Relaxed point defects in RaSi3O7 (P21)

Each is one defect in a periodic cell, named by the atoms that it adds and removes. Nearby atoms may have rearranged, and its site needn't be the most stable one. Unless it was free, the lattice is the bulk crystal's, which may come from another functional.

One interstitial H atom (HO56Ra8Si24, charge +1), loosely relaxed in r2SCAN:
89
Lattice="-4.3918 0 -9.8508 7.2132 -9.5936 0.0082 -7.2132 -9.5936 -0.0082" pbc="T T T"
O -4.813 -9.329 -9.753
O 2.368 -9.337 -9.809
Si -5.262 -17.38 -9.679
Si -5.25 -12.575 -9.691
O -3.949 -2.139 -9.739
Si -5.295 -7.786 -9.646
Si -5.303 -3.022 -9.648
O -2.26 -9.805 -9.095
O -2.319 -5.028 -9.126
O -9.543 -9.784 -9.029
O -2.486 -14.599 -8.826
O -5.737 -12.327 -8.163
O -5.872 -7.451 -8.163
O 1.436 -7.488 -8.164
O 1.327 -12.518 -8.133
O -8.341 -11.815 -7.843
O -1.201 -7.018 -7.781
O -1.239 -11.778 -7.667
Si -8.824 -10.27 -7.654
Si -1.616 -10.179 -7.654
Si -1.64 -5.44 -7.7
O -0.193 -9.4 -7.471
O -8.549 -7.013 -7.546
O -0.225 -4.637 -7.53
Si -1.851 -15.054 -7.404
O -7.466 -9.386 -7.427
Si -7.077 -12.662 -7.265
O -0.475 -14.209 -7.162
Si -7.149 -7.799 -7.171
Si 0.116 -7.808 -7.232
Si 0.031 -12.65 -7.126
O -2.577 -9.871 -6.416
O -2.565 -5.202 -6.421
O -2.549 -0.551 -6.361
O -2.846 -14.88 -6.147
O -6.712 -12.395 -5.74
O 0.506 -12.294 -5.656
Ra -3.933 -12.104 -5.716
Ra 3.277 -7.943 -5.704
O -6.696 -7.529 -5.674
O 0.5 -7.526 -5.715
Ra -3.95 -7.551 -5.597
Ra -3.946 -2.878 -5.609
H -3.908 -14.823 -4.918
Ra -7.656 -10.067 -4.298
Ra -0.441 -9.993 -4.287
Ra -0.507 -5.225 -4.336
O -4.655 -14.758 -4.221
Ra -0.399 -14.83 -4.205
O -4.875 -9.98 -4.174
O 2.36 -10.012 -4.18
O -4.842 -5.151 -4.127
O -1.835 -17.281 -3.608
O -1.844 -12.41 -3.606
O -1.846 -7.619 -3.564
O -1.812 -2.833 -3.56
Si -4.503 -10.27 -2.654
Si 2.723 -10.284 -2.656
Si 2.841 -5.477 -2.617
Si -4.44 -5.441 -2.615
O -4.147 -11.853 -2.427
O 3.071 -11.859 -2.4
O 3.108 -7.052 -2.427
O -4.149 -7.034 -2.397
Si -2.71 -12.619 -2.289
Si -2.749 -7.867 -2.271
Si 4.506 -7.905 -2.287
Si -2.712 -3.053 -2.262
O -3.107 -14.216 -2.115
O 4.03 -9.459 -2.129
O -3.197 -9.44 -2.144
O -3.107 -4.64 -2.117
O 1.433 -5.164 -1.852
O 1.376 -9.933 -1.765
O -5.839 -10.004 -1.728
O 1.492 -14.68 -1.64
O -1.993 -17.024 -0.918
O -1.987 -12.163 -0.907
O -2.033 -7.46 -0.877
O -2.01 -2.573 -0.874
Si 0.903 -5.403 -0.308
Si 0.892 -14.976 -0.167
Si -6.325 -10.208 -0.191
Si 0.918 -10.179 -0.225
O 0.486 -16.534 -0.057
O 0.449 -6.933 -0.075
O -0.438 -4.534 -0.117
O -0.481 -14.132 -0.045
O 0.505 -11.731 -0.036

One interstitial H atom (HO56Ra8Si24, charge -1), loosely relaxed in r2SCAN:
89
Lattice="-4.3918 0 -9.8508 7.2132 -9.5936 0.0082 -7.2132 -9.5936 -0.0082" pbc="T T T"
O -4.91 -14.196 -9.765
O -4.875 -9.353 -9.821
O 2.391 -9.333 -9.801
O -4.838 -4.549 -9.834
H -7.048 -13.156 -9.668
Si -5.611 -12.685 -9.701
O -4.094 -11.834 -9.681
Si -5.252 -17.374 -9.631
Si -5.257 -7.808 -9.647
Si -5.282 -3.01 -9.627
O -2.334 -14.592 -9.018
O -2.385 -9.922 -9.05
O -9.526 -9.838 -9.036
O -2.352 -5.014 -8.978
O 1.431 -12.353 -8.099
O -5.749 -7.548 -8.116
O 1.44 -7.523 -8.106
O -5.82 -12.252 -8.033
O -8.375 -7.03 -7.816
O -1.2 -11.826 -7.661
O -1.208 -7.014 -7.727
Si -1.649 -15.07 -7.626
O -8.493 -11.824 -7.641
Si -8.887 -10.238 -7.594
Si -1.662 -10.248 -7.637
Si -1.664 -5.447 -7.571
O -0.248 -9.426 -7.549
O -0.257 -14.23 -7.397
O -7.467 -9.435 -7.431
O -0.277 -4.628 -7.316
Si 0.108 -12.654 -7.156
Si -7.144 -12.623 -7.154
Si -7.102 -7.852 -7.22
Si 0.089 -7.863 -7.217
O -2.557 -9.957 -6.352
O -2.584 -14.919 -6.348
O -2.622 -5.254 -6.311
O -2.624 -0.368 -6.337
Ra -3.969 -12.432 -5.809
O 0.536 -12.376 -5.654
O -6.759 -7.555 -5.698
O 0.443 -7.632 -5.687
O -6.798 -12.354 -5.617
Ra -3.947 -7.634 -5.565
Ra 3.23 -7.638 -5.528
Ra -3.924 -2.812 -5.543
Ra -0.484 -14.843 -4.273
Ra -7.633 -10.043 -4.287
Ra -0.417 -5.218 -4.274
O -4.878 -14.77 -4.183
Ra -0.51 -10.082 -4.216
O -4.853 -9.96 -4.167
O 2.307 -9.961 -4.108
O -4.879 -5.171 -4.148
O -2.014 -12.47 -3.953
O -1.853 -17.323 -3.502
O -1.834 -7.59 -3.51
O -1.793 -2.846 -3.487
Si -4.462 -10.254 -2.657
Si 2.771 -5.405 -2.664
Si 2.652 -10.28 -2.59
Si -4.515 -5.44 -2.626
Si -2.639 -12.619 -2.489
O -4.064 -11.809 -2.385
O 3.077 -11.85 -2.407
O -4.164 -7.018 -2.37
O 3.085 -6.984 -2.371
O -3.092 -14.188 -2.24
Si 4.443 -7.879 -2.198
Si -2.746 -7.824 -2.225
Si -2.736 -3.068 -2.224
O -3.185 -9.396 -2.111
O -3.191 -4.635 -2.102
O 3.904 -9.413 -1.999
O 1.366 -14.707 -1.711
O 1.282 -10.11 -1.703
O -5.813 -9.968 -1.744
O 1.462 -5.076 -1.706
O -1.513 -12.109 -1.443
O -2.037 -7.403 -0.822
O 5.194 -7.434 -0.826
O -2.057 -2.636 -0.811
Si 0.855 -14.953 -0.182
Si 0.778 -10.36 -0.162
Si -6.306 -10.202 -0.218
Si 0.921 -5.39 -0.21
O 0.477 -6.938 -0.06
O 0.499 -16.536 -0.011
O 0.453 -2.146 -0.013

One interstitial H atom (HO112Ra16Si48, atomic moments summing to 0.5 μB), loosely relaxed in r2SCAN:
177
Lattice="-14.4264 0 -0.0163 -4.3918 9.5936 -9.8508 -4.3918 -9.5936 -9.8508" pbc="T T T"
O -21.161 -0.228 -18.885
O -13.949 -0.23 -18.876
Si -20.464 -0.654 -17.478
Si -13.25 -0.654 -17.47
O -19.058 0.169 -17.318
O -11.844 0.167 -17.31
Si -18.716 1.748 -17.06
Si -11.504 1.747 -17.05
O -21.383 -0.428 -16.197
O -14.168 -0.428 -16.187
O -18.345 -2.772 -15.541
O -11.135 -2.773 -15.533
O -18.35 2.025 -15.54
O -11.137 2.023 -15.53
Ra -15.549 -2.827 -15.443
Ra -8.342 -2.826 -15.432
Ra -15.557 1.969 -15.442
Ra -8.343 1.974 -15.436
Ra -19.261 -5.226 -14.134
Ra -12.047 -5.223 -14.126
Ra -19.262 -0.424 -14.132
Ra -12.048 -0.424 -14.125
Ra -19.265 4.38 -14.135
Ra -12.049 4.374 -14.129
O -16.466 -5.174 -14.037
O -9.257 -5.169 -14.025
O -16.466 -0.378 -14.035
O -9.255 -0.374 -14.027
O -16.471 4.42 -14.035
O -9.258 4.423 -14.031
O -13.431 -2.827 -13.378
O -6.221 -2.826 -13.374
O -13.434 1.967 -13.379
O -6.222 1.971 -13.377
Si -16.098 -5.453 -12.518
Si -8.886 -5.447 -12.506
Si -16.101 -0.656 -12.515
Si -8.887 -0.649 -12.507
Si -16.101 4.145 -12.517
Si -8.887 4.146 -12.512
O -15.756 -7.031 -12.261
O -8.54 -7.026 -12.253
O -15.757 -2.234 -12.258
O -8.543 -2.228 -12.25
O -15.758 2.566 -12.258
O -8.546 2.567 -12.255
Si -14.351 -3.056 -12.097
Si -7.137 -3.051 -12.091
Si -14.353 1.742 -12.097
Si -7.138 1.747 -12.093
Si -14.351 6.542 -12.099
Si -7.133 6.542 -12.092
O -14.796 -4.629 -11.978
O -7.585 -4.623 -11.966
O -14.803 0.17 -11.971
O -7.586 0.174 -11.967
O -14.799 4.968 -11.978
O -7.586 4.97 -11.973
O -17.431 -5.134 -11.601
O -10.219 -5.13 -11.588
O -17.437 -0.342 -11.6
O -10.221 -0.332 -11.59
O -17.433 4.464 -11.598
O -10.22 4.467 -11.594
O -13.654 -7.426 -10.692
O -6.441 -7.42 -10.678
O -13.657 -2.631 -10.688
O -6.441 -2.625 -10.684
O -13.654 2.168 -10.69
O -6.439 2.178 -10.69
O -13.656 6.965 -10.69
O -6.44 6.964 -10.682
Si -17.928 -5.399 -10.08
Si -10.717 -5.4 -10.069
Si -17.934 -0.604 -10.078
Si -10.717 -0.604 -10.07
Si -17.926 4.195 -10.077
Si -10.714 4.195 -10.073
Si -17.929 8.993 -10.078
Si -10.715 8.991 -10.072
O -18.356 -6.946 -9.9
O -11.145 -6.948 -9.896
O -11.148 -2.151 -9.899
O -18.361 -2.149 -9.889
O -18.356 2.649 -9.898
O -11.142 2.647 -9.902
O -18.358 7.446 -9.903
O -11.145 7.444 -9.899
O -12.067 -9.346 -9.821
O -4.853 -9.343 -9.81
O -12.069 -4.551 -9.822
O -4.854 -4.549 -9.821
O -12.067 0.249 -9.82
O -4.856 0.255 -9.832
O -12.067 5.045 -9.825
O -4.851 5.046 -9.811
Si -12.496 -7.799 -9.646
Si -5.282 -7.796 -9.635
Si -12.497 -3.003 -9.645
Si -5.286 -3.004 -9.638
Si -12.493 1.798 -9.648
Si -5.285 1.801 -9.641
Si -12.496 6.592 -9.648
Si -5.281 6.593 -9.638
O -16.77 -5.024 -9.035
O -9.56 -5.027 -9.024
O -16.762 -0.227 -9.047
O -9.559 -0.234 -9.026
O -16.766 4.568 -9.034
O -9.557 4.569 -9.027
O -12.99 -7.528 -8.126
O -5.778 -7.525 -8.115
O -5.791 -2.755 -8.119
O -12.989 -2.733 -8.124
O -12.982 2.076 -8.127
O -5.789 2.071 -8.125
O -12.988 6.863 -8.126
O -5.776 6.862 -8.117
O -15.625 -7.023 -7.752
O -15.623 -2.224 -7.754
O -15.621 2.57 -7.75
O -8.416 -7.027 -7.739
O -8.417 -2.231 -7.734
O -8.418 2.569 -7.74
O -15.623 7.367 -7.75
O -8.411 7.366 -7.742
Si -16.074 -5.45 -7.627
Si -8.867 -5.455 -7.616
Si -8.868 -0.658 -7.616
Si -16.054 -0.648 -7.647
Si -16.069 4.143 -7.627
Si -8.861 4.142 -7.62
O -14.667 -4.629 -7.468
O -14.648 0.171 -7.489
O -7.465 0.167 -7.455
O -14.663 4.965 -7.467
O -7.454 4.964 -7.46
O -7.463 -4.634 -7.448
Si -14.324 -3.051 -7.209
Si -7.118 -3.055 -7.189
Si -7.115 1.744 -7.2
Si -14.316 1.75 -7.212
Si -14.322 6.544 -7.209
Si -7.11 6.542 -7.201
H -4.456 -0.425 -7.141
O -16.993 -5.227 -6.346
O -9.79 -5.234 -6.336
O -16.956 -0.411 -6.347
O -9.791 -0.433 -6.338
O -16.988 4.371 -6.346
O -9.779 4.371 -6.338
O -13.955 -2.77 -5.691
O -6.74 -2.777 -5.672
O -13.952 2.015 -5.69
O -6.747 2.032 -5.683
Ra -11.163 -2.826 -5.591
Ra -3.953 -2.839 -5.572
Ra -11.161 1.964 -5.59
Ra -3.964 1.987 -5.57
Ra -14.867 -0.42 -4.271
Ra -7.636 -0.421 -4.294
O -12.078 -0.375 -4.184
O -4.853 -0.372 -4.173
O -9.04 -2.823 -3.528
O -1.826 -2.822 -3.524
O -9.037 1.967 -3.53
O -1.82 1.972 -3.517
Si -11.708 -0.651 -2.665
Si -4.489 -0.648 -2.654
O -11.366 -2.23 -2.407
O -4.148 -2.228 -2.397
Si -9.957 1.741 -2.249
Si -2.741 1.747 -2.237
O -10.405 0.169 -2.124
O -3.189 0.175 -2.109
O -13.041 -0.331 -1.747
O -5.826 -0.331 -1.74
